Relaxed structures: R-3m Sb(0001) on F-43m SiC(110)

4 cells of Sb(0001) on 5 of SiC(110), with [1-210] along [001]; the film is strained by +2.5% and +0.5% in the plane and −2.1% along its normal. The learned potential PET-MAD placed the film on the substrate, for up to three pairs of terminations. DFT then relaxed up to 6 Å on each side of the interface, with the rest of the substrate held and the rest of the film rigid, and the same atoms of each slab alone.

The interface (C60Sb32Si60), relaxed in r2SCAN+rVV10:
152
Lattice="0 4.3503 0 -15.3808 0 0 0 0 44.8" pbc="T T F"
C -12.307 1.129 6.61
C -9.231 1.129 6.61
C -6.155 1.129 6.61
C -3.079 1.129 6.61
C -0.002 1.129 6.61
Si -13.846 1.952 6.847
Si -10.77 1.952 6.847
Si -7.694 1.952 6.847
Si -4.618 1.952 6.847
Si -1.542 1.952 6.847
Si -12.306 0.003 8.079
Si -9.23 0.003 8.079
Si -6.154 0.003 8.079
Si -3.077 0.003 8.079
Si -0.001 0.003 8.079
C -13.845 3.291 8.117
C -10.768 3.291 8.117
C -7.692 3.291 8.117
C -4.616 3.291 8.117
C -1.54 3.291 8.117
C -12.306 1.085 9.661
C -9.23 1.085 9.661
C -6.154 1.085 9.661
C -3.078 1.085 9.661
C -0.002 1.085 9.661
Si -13.844 2.173 9.687
Si -10.768 2.173 9.687
Si -7.692 2.173 9.687
Si -4.616 2.173 9.687
Si -1.539 2.173 9.687
Si -12.306 0.003 11.202
Si -9.229 0.003 11.202
Si -6.153 0.003 11.202
Si -3.077 0.003 11.202
Si -0.001 0.003 11.202
C -13.844 3.267 11.206
C -10.768 3.267 11.206
C -7.692 3.267 11.206
C -4.616 3.267 11.206
C -1.54 3.267 11.206
C -12.305 1.088 12.74
C -9.229 1.088 12.74
C -6.152 1.088 12.74
C -3.076 1.088 12.74
C 0 1.088 12.74
Si -13.843 2.175 12.74
Si -10.767 2.175 12.74
Si -7.69 2.175 12.74
Si -4.614 2.175 12.74
Si -1.538 2.175 12.74
Si -12.305 0 14.278
Si -9.229 0 14.278
Si -6.152 0 14.278
Si -3.076 0 14.278
Si 0 0 14.278
C -13.843 3.263 14.278
C -10.767 3.263 14.278
C -7.69 3.263 14.278
C -4.614 3.263 14.278
C -1.538 3.263 14.278
C -12.305 1.088 15.816
C -9.229 1.088 15.816
C -6.152 1.088 15.816
C -3.076 1.088 15.816
C 0 1.088 15.816
Si -13.843 2.175 15.816
Si -10.767 2.175 15.816
Si -7.69 2.175 15.816
Si -4.614 2.175 15.816
Si -1.538 2.175 15.816
Si -12.305 0 17.355
Si -9.229 0 17.355
Si -6.152 0 17.355
Si -3.076 0 17.355
Si 0 0 17.355
C -13.843 3.263 17.355
C -10.767 3.263 17.355
C -7.69 3.263 17.355
C -4.614 3.263 17.355
C -1.538 3.263 17.355
C -12.299 1.09 18.89
C -9.231 1.078 18.915
C -6.151 1.083 18.886
C -3.075 1.092 18.906
C -0.003 1.1 18.875
Si -13.841 2.178 18.885
Si -10.762 2.173 18.896
Si -7.692 2.166 18.892
Si -4.609 2.177 18.897
Si -1.544 2.186 18.899
Si -0.002 0.024 20.403
C -7.697 3.244 20.434
C -13.841 3.285 20.405
C -4.599 3.255 20.434
C -1.542 3.288 20.441
Si -12.306 4.349 20.42
Si -6.141 4.33 20.412
Si -3.077 0.017 20.46
C -10.764 3.246 20.45
Si -9.228 4.328 20.463
C -6.146 1.094 21.911
C -15.374 1.169 21.888
C -12.328 1.093 21.956
Si -10.771 2.13 21.982
Si -7.685 2.129 21.957
Si -13.844 2.233 21.955
Si -4.613 2.189 22.014
Si -1.526 2.22 21.999
C -9.23 1.026 22.066
C -3.05 1.102 22.053
Si -15.36 0.133 23.404
Si -6.125 4.333 23.392
C -10.829 3.199 23.516
C -7.621 3.216 23.478
C -4.648 3.284 23.497
C -13.898 3.356 23.481
Si -3.094 4.224 23.538
Si -12.318 4.324 23.465
C -1.431 3.328 23.554
Si -9.221 4.173 23.616
Sb -6.841 1.976 25.13
Sb -15.294 2.198 25.112
Sb -11.488 1.848 25.203
Sb -3.519 1.01 25.904
Sb -9.167 0.603 26.132
Sb -12.927 3.295 27.172
Sb -4.925 3.216 27.257
Sb -1.226 0.765 27.42
Sb -2.504 2.958 29.206
Sb -10.427 3.084 29.18
Sb -6.382 0.922 29.348
Sb -14.051 1.072 29.28
Sb -11.575 0.925 30.794
Sb -3.885 0.925 30.794
Sb -7.73 3.1 30.794
Sb -0.039 3.1 30.794
Sb -9.012 0.925 33.009
Sb -1.321 0.925 33.009
Sb -12.857 3.1 33.009
Sb -5.166 3.1 33.009
Sb -14.151 0.925 34.471
Sb -6.461 0.925 34.471
Sb -10.306 3.101 34.471
Sb -2.616 3.101 34.471
Sb -11.615 0.924 36.767
Sb -3.925 0.924 36.767
Sb -7.77 3.099 36.767
Sb -0.08 3.099 36.767
Sb -9.069 0.921 38.235
Sb -1.378 0.921 38.235
Sb -12.914 3.097 38.235
Sb -5.223 3.097 38.235

The strained slab of R-3m Sb(0001) alone (Sb32), relaxed in r2SCAN+rVV10:
32
Lattice="0 4.3503 0 -15.3808 0 0 0 0 25.92" pbc="T T F"
Sb -11.439 0.956 6.598
Sb -3.748 0.956 6.599
Sb -15.283 3.131 6.601
Sb -7.594 3.131 6.601
Sb -8.889 0.956 8.098
Sb -1.198 0.956 8.099
Sb -12.732 3.131 8.098
Sb -5.042 3.131 8.098
Sb -14.048 0.954 10.363
Sb -6.358 0.954 10.363
Sb -10.203 3.129 10.364
Sb -2.513 3.129 10.364
Sb -11.505 0.954 11.851
Sb -3.814 0.954 11.851
Sb -15.35 3.129 11.851
Sb -7.66 3.129 11.851
Sb -8.941 0.954 14.067
Sb -1.251 0.954 14.067
Sb -12.787 3.129 14.067
Sb -5.096 3.129 14.067
Sb -14.081 0.954 15.529
Sb -6.391 0.954 15.529
Sb -10.236 3.129 15.529
Sb -2.545 3.129 15.529
Sb -11.545 0.953 17.825
Sb -3.855 0.953 17.825
Sb -7.7 3.128 17.825
Sb -0.009 3.128 17.825
Sb -8.998 0.95 19.293
Sb -1.308 0.95 19.293
Sb -12.844 3.126 19.293
Sb -5.153 3.126 19.293
